Relaxed structures from a DFT study of these cases:
- isopropoxodimethylaluminium adsorbed on TiN(111), with a full layer of O in the places of the next N, and H on one O in three
- the reaction O-H* + AlMe2(OiPr) → O-AlMe2* + iPrOH (AlMe2(OiPr) = isopropoxodimethylaluminium) on TiN(111), with a full layer of O in the places of the next N, and H on one O in three
- the reaction O-H* + AlMe2(OiPr) → O-AlMe(OiPr)* + CH4 (AlMe2(OiPr) = isopropoxodimethylaluminium) on TiN(111), with a full layer of O in the places of the next N, and H on one O in three

They can include metastable forms and reference structures, such as a clean host or a free molecule. Learned potentials proposed many of the starting structures, and made any amorphous part.

A slab (AlC5H17N36O25Ti48), relaxed in r2SCAN+rVV10 with the first 48 atoms held:
132
Lattice="10.3475 0 0 -5.1737 8.9612 0 0 0 32.5" pbc="T T F"
O 1.725 0 6
O 6.898 0 6
O -0.862 1.494 6
O 4.312 1.494 6
O 1.725 2.987 6
O 6.898 2.987 6
O -0.862 4.481 6
O 4.312 4.481 6
O -3.449 5.974 6
O 1.725 5.974 6
O -0.862 7.468 6
O 4.312 7.468 6
Ti 3.449 0 6.95
Ti 8.623 0 6.95
Ti 0.862 1.494 6.95
Ti 6.036 1.494 6.95
Ti -1.725 2.987 6.95
Ti 3.449 2.987 6.95
Ti 0.862 4.481 6.95
Ti 6.036 4.481 6.95
Ti -1.725 5.974 6.95
Ti 3.449 5.974 6.95
Ti -4.312 7.468 6.95
Ti 0.862 7.468 6.95
N 0 0 8.17
N 5.174 0 8.17
N 2.587 1.494 8.17
N 7.761 1.494 8.17
N 0 2.987 8.17
N 5.174 2.987 8.17
N -2.587 4.481 8.17
N 2.587 4.481 8.17
N 0 5.974 8.17
N 5.174 5.974 8.17
N -2.587 7.468 8.17
N 2.587 7.468 8.17
Ti 1.725 0 9.389
Ti 6.898 0 9.389
Ti -0.862 1.494 9.389
Ti 4.312 1.494 9.389
Ti 1.725 2.987 9.389
Ti 6.898 2.987 9.389
Ti -0.862 4.481 9.389
Ti 4.312 4.481 9.389
Ti -3.449 5.974 9.389
Ti 1.725 5.974 9.389
Ti -0.862 7.468 9.389
Ti 4.312 7.468 9.389
N 0.861 1.493 10.612
N 6.037 1.499 10.615
N -1.722 2.988 10.614
N 3.455 2.985 10.614
N 0.86 4.473 10.613
N 6.034 4.48 10.612
N -1.727 5.977 10.612
N 3.444 5.976 10.612
N -4.31 7.469 10.611
N 0.865 7.467 10.613
N -1.723 8.959 10.61
N 3.446 8.957 10.613
Ti 5.177 0.005 11.83
Ti 10.34 0 11.827
Ti 2.584 1.493 11.833
Ti 7.767 1.491 11.845
Ti 5.18 2.994 11.846
Ti 2.586 4.477 11.836
Ti 7.758 4.475 11.834
Ti 0.002 5.968 11.826
Ti 5.167 5.981 11.836
Ti 0.005 2.972 11.852
Ti -2.59 7.472 11.851
Ti 2.587 7.47 11.856
N -0.858 1.503 13.068
N 4.312 1.493 13.074
N 1.712 2.991 13.061
N 6.882 2.983 13.072
N -0.863 4.479 13.07
N 4.317 4.464 13.069
N -3.44 5.972 13.051
N 1.733 5.984 13.066
N -0.872 7.468 13.059
N 4.307 7.468 13.071
N 1.729 8.949 13.064
N -3.444 8.957 13.057
Ti 8.64 0.055 14.223
Ti 0.908 1.454 14.215
Ti 0.894 4.555 14.249
Ti 6.023 7.435 14.224
Ti 0.782 7.463 14.246
Ti 3.467 0.018 14.292
Ti 6.083 1.42 14.254
Ti 3.363 2.971 14.252
Ti 8.542 2.992 14.25
Ti 6.071 4.552 14.252
Ti 3.493 5.901 14.25
Ti -1.717 5.961 14.288
O 2.583 1.48 15.273
O 7.77 1.489 15.276
O -2.588 4.483 15.27
O 2.585 4.476 15.263
O -0.007 5.97 15.264
O 5.174 5.979 15.274
O -2.59 7.471 15.286
O -0.003 8.96 15.267
O 0.001 2.996 15.353
O 5.172 2.984 15.381
O 2.577 7.461 15.355
O -5.161 8.956 15.427
H 0.033 2.946 16.319
H 5.165 2.978 16.343
H 2.617 7.47 16.322
H -3.053 7.725 16.632
Al -5.126 8.937 17.247
H -2.164 5.648 17.34
O -3.54 7.992 17.51
H 1.171 2.297 17.723
H 3.744 6.817 17.746
H -0.596 2.397 17.995
H 2.807 8.318 17.997
C 0.288 1.749 18.072
H -1.188 6.926 18.087
C 3.8 7.857 18.089
C -2.031 6.249 18.241
H 6.2 6.354 18.606
C -3.284 7.027 18.577
H 0.437 1.618 19.15
H -1.79 5.578 19.066
H 3.972 7.801 19.171
H -2.336 8.491 19.832
C -3.176 7.795 19.876
H -4.086 8.362 20.08
H -3.016 7.102 20.703

A slab (AlC5H17N36O25Ti48), relaxed in r2SCAN+rVV10 with the first 48 atoms held:
132
Lattice="10.3475 0 0 -5.1737 8.9612 0 0 0 32.5" pbc="T T F"
O 1.725 0 6
O 6.898 0 6
O -0.862 1.494 6
O 4.312 1.494 6
O 1.725 2.987 6
O 6.898 2.987 6
O -0.862 4.481 6
O 4.312 4.481 6
O -3.449 5.974 6
O 1.725 5.974 6
O -0.862 7.468 6
O 4.312 7.468 6
Ti 3.449 0 6.95
Ti 8.623 0 6.95
Ti 0.862 1.494 6.95
Ti 6.036 1.494 6.95
Ti -1.725 2.987 6.95
Ti 3.449 2.987 6.95
Ti 0.862 4.481 6.95
Ti 6.036 4.481 6.95
Ti -1.725 5.974 6.95
Ti 3.449 5.974 6.95
Ti -4.312 7.468 6.95
Ti 0.862 7.468 6.95
N 0 0 8.17
N 5.174 0 8.17
N 2.587 1.494 8.17
N 7.761 1.494 8.17
N 0 2.987 8.17
N 5.174 2.987 8.17
N -2.587 4.481 8.17
N 2.587 4.481 8.17
N 0 5.974 8.17
N 5.174 5.974 8.17
N -2.587 7.468 8.17
N 2.587 7.468 8.17
Ti 1.725 0 9.389
Ti 6.898 0 9.389
Ti -0.862 1.494 9.389
Ti 4.312 1.494 9.389
Ti 1.725 2.987 9.389
Ti 6.898 2.987 9.389
Ti -0.862 4.481 9.389
Ti 4.312 4.481 9.389
Ti -3.449 5.974 9.389
Ti 1.725 5.974 9.389
Ti -0.862 7.468 9.389
Ti 4.312 7.468 9.389
N 8.62 0 10.61
N 0.858 1.497 10.614
N 6.034 1.496 10.613
N -1.72 2.991 10.614
N 3.453 2.983 10.612
N 0.863 4.479 10.612
N 6.034 4.476 10.613
N -1.725 5.978 10.614
N 3.45 5.976 10.611
N -4.311 7.466 10.612
N 0.865 7.467 10.61
N -1.729 8.955 10.613
Ti 2.584 1.491 11.836
Ti 7.763 1.5 11.828
Ti 0.003 2.995 11.846
Ti 2.597 4.477 11.834
Ti 7.756 4.484 11.843
Ti -0.004 5.972 11.832
Ti 5.178 5.969 11.827
Ti 2.591 7.467 11.85
Ti -5.172 8.958 11.832
Ti -0.006 8.96 11.825
Ti 5.175 2.988 11.857
Ti -2.603 7.464 11.852
N -0.862 1.495 13.072
N 4.316 1.505 13.066
N 1.708 2.984 13.069
N 6.887 2.984 13.064
N -0.857 4.465 13.072
N 4.315 4.477 13.069
N -3.443 5.982 13.069
N 1.718 5.981 13.051
N -0.863 7.466 13.071
N 4.306 7.469 13.055
N -3.439 8.953 13.062
N 1.727 8.952 13.058
Ti 6.072 1.423 14.246
Ti 3.365 2.987 14.25
Ti 6.075 4.522 14.222
Ti 3.429 5.944 14.221
Ti 5.978 7.488 14.216
Ti 8.633 0.025 14.28
Ti 3.497 0.065 14.25
Ti 0.892 1.411 14.252
Ti 8.535 2.99 14.255
Ti 0.908 4.546 14.254
Ti -1.68 5.905 14.251
Ti 0.844 7.465 14.296
O 2.584 1.489 15.263
O 7.762 1.489 15.267
O 2.593 4.482 15.268
O 7.753 4.486 15.275
O 0.002 5.975 15.268
O 2.587 7.47 15.28
O 0.002 8.953 15.267
O 5.162 8.952 15.274
O -0.002 2.983 15.381
O 5.173 2.977 15.358
O 5.167 5.982 15.426
O -2.58 7.47 15.355
H 0.003 2.978 16.344
H 5.158 3.031 16.324
H -2.635 7.469 16.321
H 3.064 7.192 16.594
Al 5.154 6.014 17.247
O 3.549 6.905 17.469
H 8.081 0.556 17.624
H 1.025 7.798 17.742
H -3.733 8.155 17.723
H 4.048 3.697 17.753
H 5.815 3.604 18.024
C 4.931 4.25 18.094
H -2.796 6.67 18.058
C -3.796 7.124 18.09
C 8.517 0.114 18.523
H 9.599 0.247 18.484
H 1.281 6.285 18.627
C 1.492 7.354 18.625
C 2.986 7.606 18.612
H 4.783 4.398 19.171
H -4.02 7.21 19.161
H 8.129 0.647 19.394
H 3.458 7.147 19.486
H 1.042 7.804 19.512

A slab (AlC4H13N36O25Ti48), relaxed in r2SCAN+rVV10 with the first 48 atoms held:
127
Lattice="10.3475 0 0 -5.1737 8.9612 0 0 0 32.5" pbc="T T F"
O 1.725 0 6
O 6.898 0 6
O -0.862 1.494 6
O 4.311 1.494 6
O 1.725 2.987 6
O 6.898 2.987 6
O -0.862 4.481 6
O 4.311 4.481 6
O -3.449 5.974 6
O 1.725 5.974 6
O -0.862 7.468 6
O 4.312 7.468 6
Ti 3.449 0 6.95
Ti 8.623 0 6.95
Ti 0.862 1.494 6.95
Ti 6.036 1.494 6.95
Ti -1.725 2.987 6.95
Ti 3.449 2.987 6.95
Ti 0.862 4.481 6.95
Ti 6.036 4.481 6.95
Ti -1.725 5.974 6.95
Ti 3.449 5.974 6.95
Ti -4.311 7.468 6.95
Ti 0.862 7.468 6.95
N 0 0 8.17
N 5.174 0 8.17
N 2.587 1.494 8.17
N 7.761 1.494 8.17
N 0 2.987 8.17
N 5.174 2.987 8.17
N -2.587 4.481 8.17
N 2.587 4.481 8.17
N 0 5.974 8.17
N 5.174 5.974 8.17
N -2.587 7.468 8.17
N 2.587 7.468 8.17
Ti 1.725 0 9.389
Ti 6.898 0 9.389
Ti -0.862 1.494 9.389
Ti 4.311 1.494 9.389
Ti 1.725 2.987 9.389
Ti 6.898 2.987 9.389
Ti -0.862 4.481 9.389
Ti 4.311 4.481 9.389
Ti -3.449 5.974 9.389
Ti 1.725 5.974 9.389
Ti -0.862 7.468 9.389
Ti 4.312 7.468 9.389
N 8.621 0.006 10.609
N 0.86 1.496 10.612
N 6.035 1.503 10.617
N -1.723 2.99 10.614
N 3.447 2.984 10.615
N 0.865 4.473 10.616
N 6.032 4.474 10.613
N -1.721 5.969 10.611
N 3.444 5.975 10.613
N -4.311 7.465 10.608
N 0.867 7.469 10.61
N -1.725 8.958 10.609
Ti 5.175 0.005 11.832
Ti 2.585 1.483 11.842
Ti 7.764 1.49 11.838
Ti 2.606 4.486 11.844
Ti 7.745 4.483 11.842
Ti 0.006 5.974 11.819
Ti 5.172 5.966 11.834
Ti -2.588 7.458 11.836
Ti 2.593 7.484 11.838
Ti 5.174 8.955 11.813
Ti -0.004 2.976 11.863
Ti 5.157 3 11.861
N -3.432 5.969 13.042
N 4.292 7.466 13.042
N 1.727 0.02 13.051
N -0.859 1.493 13.075
N 4.32 1.514 13.068
N 1.709 2.981 13.077
N 6.899 2.999 13.088
N -0.857 4.462 13.068
N 4.32 4.472 13.085
N 1.714 5.962 13.065
N -0.873 7.468 13.057
N 1.723 8.948 13.056
Ti 6.022 7.47 14.101
Ti 8.619 0.046 14.223
Ti 3.497 0.071 14.238
Ti 6.075 1.43 14.242
Ti -1.68 5.904 14.234
Ti 3.44 5.922 14.226
Ti 0.86 1.481 14.319
Ti 3.363 2.98 14.261
Ti 8.599 2.994 14.339
Ti 0.857 4.467 14.34
Ti 6.059 4.56 14.256
Ti 0.803 7.463 14.259
O 2.584 1.468 15.27
O 7.758 1.488 15.271
O -0.012 2.97 15.265
O -2.593 4.492 15.273
O 2.582 4.488 15.267
O 0.001 5.971 15.255
O -2.569 7.468 15.327
O 2.545 7.464 15.303
O -0.004 8.958 15.258
O 5.171 2.994 15.392
O 5.155 6.143 15.445
O 5.167 8.811 15.432
H -2.565 7.467 16.295
H 2.784 7.463 16.347
H 5.173 2.972 16.354
Al 5.14 7.481 16.725
O 3.551 7.465 17.477
H 8.468 1.189 17.613
H 1.182 8.72 17.625
H -3.1 6.59 17.983
C -3.753 7.469 18.039
H -3.121 8.364 18.015
C 8.777 0.694 18.536
H 1.171 7.185 18.509
C 1.538 8.213 18.526
H 9.87 0.699 18.584
C 3.053 8.239 18.583
H -4.188 7.443 19.043
H 8.408 1.273 19.384
H 1.115 8.719 19.395
H 3.394 7.739 19.498

A slab (AlC2H9N36O24Ti48), relaxed in r2SCAN+rVV10 with the first 48 atoms held:
120
Lattice="10.3475 0 0 -5.1737 8.9612 0 0 0 32.5" pbc="T T F"
O 1.725 0 6
O 6.898 0 6
O -0.862 1.494 6
O 4.312 1.494 6
O 1.725 2.987 6
O 6.898 2.987 6
O -0.862 4.481 6
O 4.312 4.481 6
O -3.449 5.974 6
O 1.725 5.974 6
O -0.862 7.468 6
O 4.312 7.468 6
Ti 3.449 0 6.95
Ti 8.623 0 6.95
Ti 0.862 1.494 6.95
Ti 6.036 1.494 6.95
Ti -1.725 2.987 6.95
Ti 3.449 2.987 6.95
Ti 0.862 4.481 6.95
Ti 6.036 4.481 6.95
Ti -1.725 5.974 6.95
Ti 3.449 5.974 6.95
Ti -4.312 7.468 6.95
Ti 0.862 7.468 6.95
N 0 0 8.17
N 5.174 0 8.17
N 2.587 1.494 8.17
N 7.761 1.494 8.17
N 0 2.987 8.17
N 5.174 2.987 8.17
N -2.587 4.481 8.17
N 2.587 4.481 8.17
N 0 5.974 8.17
N 5.174 5.974 8.17
N -2.587 7.468 8.17
N 2.587 7.468 8.17
Ti 1.725 0 9.389
Ti 6.898 0 9.389
Ti -0.862 1.494 9.389
Ti 4.312 1.494 9.389
Ti 1.725 2.987 9.389
Ti 6.898 2.987 9.389
Ti -0.862 4.481 9.389
Ti 4.312 4.481 9.389
Ti -3.449 5.974 9.389
Ti 1.725 5.974 9.389
Ti -0.862 7.468 9.389
Ti 4.312 7.468 9.389
N 0.858 1.494 10.615
N 6.037 1.493 10.613
N -1.717 2.987 10.612
N 3.454 2.986 10.612
N 0.864 4.482 10.612
N 6.037 4.475 10.61
N -1.728 5.981 10.613
N 3.447 5.974 10.612
N 0.862 7.471 10.612
N 6.034 7.465 10.614
N -1.731 8.958 10.613
N 3.448 8.957 10.611
Ti 5.159 0.002 11.834
Ti 2.583 1.498 11.846
Ti 7.765 1.498 11.822
Ti 0.013 3.002 11.845
Ti 5.175 2.983 11.85
Ti -2.581 4.481 11.838
Ti 2.591 4.469 11.826
Ti -0.006 5.973 11.831
Ti 5.17 5.961 11.838
Ti -2.602 7.473 11.844
Ti -5.173 8.96 11.841
Ti 2.582 7.462 11.852
N 4.32 1.498 13.057
N 9.482 1.487 13.073
N 1.711 2.983 13.066
N 6.881 2.986 13.061
N -0.865 4.466 13.055
N 4.307 4.482 13.072
N -3.439 5.988 13.065
N 1.723 5.978 13.059
N -0.858 7.467 13.078
N 4.304 7.478 13.056
N -3.438 8.949 13.073
N 1.732 8.948 13.064
Ti 0.901 1.422 14.249
Ti 6.08 1.422 14.24
Ti 3.406 2.955 14.194
Ti 8.541 2.974 14.235
Ti 0.851 4.539 14.196
Ti 6.077 4.55 14.24
Ti -1.679 5.906 14.248
Ti 3.488 6.011 14.246
Ti 3.484 0.076 14.255
Ti 0.852 7.468 14.329
Ti 5.959 7.463 14.251
Ti 3.45 8.955 14.332
O 10.344 0.003 15.27
O 2.584 1.518 15.295
O 7.765 1.49 15.264
O -2.585 4.477 15.262
O 0.003 5.974 15.274
O 5.172 5.962 15.272
O 2.579 7.451 15.267
O -0.003 8.957 15.267
O -0.013 2.984 15.367
O 5.186 2.979 15.366
O 2.573 4.477 15.413
O -2.586 7.467 15.383
H -0.079 3.013 16.329
H 5.232 2.983 16.329
H -2.585 7.462 16.345
Al 2.563 4.315 17.15
H 0.052 4.735 17.57
H 5.068 4.723 17.573
C 0.863 4.218 18.089
C 4.262 4.193 18.086
H 4.567 3.151 18.245
H 0.56 3.18 18.278
H 4.172 4.622 19.088
H 0.959 4.672 19.08

A slab (AlC2H9N36O24Ti48), relaxed in r2SCAN+rVV10 with the first 48 atoms held:
120
Lattice="10.3475 0 0 -5.1737 8.9612 0 0 0 32.5" pbc="T T F"
O 1.725 0 6
O 6.898 0 6
O -0.862 1.494 6
O 4.312 1.494 6
O 1.725 2.987 6
O 6.898 2.987 6
O -0.862 4.481 6
O 4.312 4.481 6
O -3.449 5.974 6
O 1.725 5.974 6
O -0.862 7.468 6
O 4.312 7.468 6
Ti 3.449 0 6.95
Ti 8.623 0 6.95
Ti 0.862 1.494 6.95
Ti 6.036 1.494 6.95
Ti -1.725 2.987 6.95
Ti 3.449 2.987 6.95
Ti 0.862 4.481 6.95
Ti 6.036 4.481 6.95
Ti -1.725 5.974 6.95
Ti 3.449 5.974 6.95
Ti -4.312 7.468 6.95
Ti 0.862 7.468 6.95
N 0 0 8.17
N 5.174 0 8.17
N 2.587 1.494 8.17
N 7.761 1.494 8.17
N 0 2.987 8.17
N 5.174 2.987 8.17
N -2.587 4.481 8.17
N 2.587 4.481 8.17
N 0 5.974 8.17
N 5.174 5.974 8.17
N -2.587 7.468 8.17
N 2.587 7.468 8.17
Ti 1.725 0 9.389
Ti 6.898 0 9.389
Ti -0.862 1.494 9.389
Ti 4.312 1.494 9.389
Ti 1.725 2.987 9.389
Ti 6.898 2.987 9.389
Ti -0.862 4.481 9.389
Ti 4.312 4.481 9.389
Ti -3.449 5.974 9.389
Ti 1.725 5.974 9.389
Ti -0.862 7.468 9.389
Ti 4.312 7.468 9.389
N 3.447 0.003 10.619
N 0.86 1.496 10.617
N 6.036 1.495 10.617
N -1.717 2.981 10.617
N 3.456 2.984 10.611
N 0.86 4.476 10.612
N 6.034 4.471 10.608
N -1.729 5.979 10.612
N 3.444 5.976 10.607
N -4.31 7.47 10.61
N 0.863 7.471 10.609
N 3.448 8.959 10.61
Ti 0 0.002 11.843
Ti 7.761 1.485 11.85
Ti 2.589 4.463 11.82
Ti 7.76 4.47 11.825
Ti -0.008 5.973 11.823
Ti 5.171 5.967 11.823
Ti -2.595 7.477 11.836
Ti 2.583 7.474 11.842
Ti 0.005 8.952 11.838
Ti 2.581 1.51 11.858
Ti 0.015 3.001 11.857
Ti 5.174 2.983 11.857
N 1.716 5.98 13.035
N 4.308 7.49 13.042
N 4.312 1.517 13.085
N 9.482 1.48 13.088
N 1.711 2.988 13.078
N 6.885 2.983 13.07
N -0.866 4.462 13.058
N 4.318 4.46 13.056
N -3.436 5.984 13.054
N -0.869 7.473 13.069
N 1.733 8.946 13.079
N -3.438 8.953 13.073
Ti 0.887 4.534 14.211
Ti 6.083 4.549 14.24
Ti -1.669 5.906 14.243
Ti 3.498 5.97 14.153
Ti 5.962 7.469 14.246
Ti 3.482 0.084 14.261
Ti 0.889 1.421 14.262
Ti 6.076 1.425 14.259
Ti 3.364 3.021 14.274
Ti 8.543 2.969 14.255
Ti 0.83 7.485 14.284
Ti 3.444 8.949 14.326
O -0.006 5.976 15.223
O 5.182 5.969 15.206
O 2.583 1.509 15.275
O 7.762 1.483 15.275
O -2.586 4.483 15.251
O 5.176 8.944 15.271
O -0.007 8.952 15.269
O -0.002 2.996 15.387
O 5.176 3.001 15.388
O 2.567 4.628 15.418
O 2.562 7.308 15.412
O -2.587 7.461 15.377
H -2.594 7.437 16.341
H 0 3.023 16.351
H 5.195 3.013 16.352
Al 2.51 5.979 16.803
H 0.176 5.156 17.672
H 4.825 5.16 17.695
H 4.743 6.904 17.681
H 0.311 6.893 17.756
C 0.877 5.966 17.892
C 4.153 6.004 17.877
H 3.903 5.999 18.943
H 1.142 5.897 18.952

A slab (AlC5H17N36O25Ti48), relaxed in r2SCAN+rVV10 with the first 48 atoms held:
132
Lattice="10.3475 0 0 -5.1737 8.9612 0 0 0 32.5" pbc="T T F"
O 1.725 0 6
O 6.898 0 6
O -0.862 1.494 6
O 4.312 1.494 6
O 1.725 2.987 6
O 6.898 2.987 6
O -0.862 4.481 6
O 4.312 4.481 6
O -3.449 5.974 6
O 1.725 5.974 6
O -0.862 7.468 6
O 4.312 7.468 6
Ti 3.449 0 6.95
Ti 8.623 0 6.95
Ti 0.862 1.494 6.95
Ti 6.036 1.494 6.95
Ti -1.725 2.987 6.95
Ti 3.449 2.987 6.95
Ti 0.862 4.481 6.95
Ti 6.036 4.481 6.95
Ti -1.725 5.974 6.95
Ti 3.449 5.974 6.95
Ti -4.312 7.468 6.95
Ti 0.862 7.468 6.95
N 0 0 8.17
N 5.174 0 8.17
N 2.587 1.494 8.17
N 7.761 1.494 8.17
N 0 2.987 8.17
N 5.174 2.987 8.17
N -2.587 4.481 8.17
N 2.587 4.481 8.17
N 0 5.974 8.17
N 5.174 5.974 8.17
N -2.587 7.468 8.17
N 2.587 7.468 8.17
Ti 1.725 0 9.389
Ti 6.898 0 9.389
Ti -0.862 1.494 9.389
Ti 4.312 1.494 9.389
Ti 1.725 2.987 9.389
Ti 6.898 2.987 9.389
Ti -0.862 4.481 9.389
Ti 4.312 4.481 9.389
Ti -3.449 5.974 9.389
Ti 1.725 5.974 9.389
Ti -0.862 7.468 9.389
Ti 4.312 7.468 9.389
N 0.863 1.499 10.614
N 6.035 1.493 10.611
N -1.719 2.985 10.614
N 3.452 2.988 10.615
N 0.86 4.48 10.612
N 6.033 4.474 10.614
N -1.73 5.976 10.612
N 3.447 5.977 10.61
N -4.308 7.468 10.613
N 0.864 7.469 10.611
N -1.727 8.957 10.613
N 3.45 8.959 10.61
Ti 0.003 0.006 11.829
Ti 5.167 0.001 11.828
Ti 2.593 1.49 11.844
Ti 7.757 1.493 11.833
Ti 0.006 2.993 11.846
Ti 2.586 4.477 11.832
Ti 7.761 4.477 11.835
Ti -0.008 5.98 11.834
Ti 5.174 5.969 11.826
Ti 5.179 2.971 11.852
Ti -2.587 7.469 11.857
Ti 2.585 7.471 11.85
N -0.861 1.495 13.072
N 4.316 1.503 13.07
N 1.709 2.984 13.071
N 6.886 2.991 13.062
N -0.857 4.464 13.069
N 4.31 4.48 13.071
N -3.441 5.984 13.066
N 1.735 5.972 13.053
N -0.868 7.468 13.069
N 4.302 7.464 13.059
N -3.445 8.95 13.065
N 1.728 8.956 13.055
Ti 3.467 0.054 14.225
Ti 6.083 1.452 14.218
Ti 3.367 2.991 14.25
Ti 6.07 4.554 14.248
Ti -1.683 5.901 14.25
Ti 0.845 7.435 14.222
Ti 5.956 7.465 14.246
Ti 8.64 0.021 14.276
Ti 0.909 1.419 14.255
Ti 8.537 2.97 14.253
Ti 0.896 4.552 14.252
Ti 3.456 5.958 14.302
O 10.343 0 15.267
O 2.595 1.49 15.275
O 7.758 1.479 15.275
O 5.173 2.997 15.35
O 2.587 4.482 15.267
O 7.758 4.476 15.263
O -0.002 5.979 15.268
O 5.168 5.971 15.264
O 2.586 7.469 15.285
O -0.001 2.984 15.382
O -2.596 7.46 15.356
O 0.014 8.957 15.433
H 0 2.992 16.344
H 5.196 2.954 16.316
H -2.544 7.47 16.322
H 2.098 7.762 16.582
Al 5.222 0.001 17.258
H 9.193 0.287 17.522
O 1.643 8.038 17.479
H 6.269 2.375 17.75
H -1.396 6.833 17.758
H 4.494 2.393 17.976
H -2.381 8.312 17.979
C 5.405 1.787 18.081
C -1.376 7.879 18.084
H 3.205 7.046 18.321
C 8.721 0.197 18.502
C 2.632 7.951 18.546
H 8.16 1.11 18.712
H 5.528 1.674 19.164
H -1.206 7.846 19.166
H 9.506 0.088 19.253
H 1.254 6.908 19.835
C 1.906 7.78 19.861
H 1.306 8.663 20.09
H 2.63 7.649 20.666
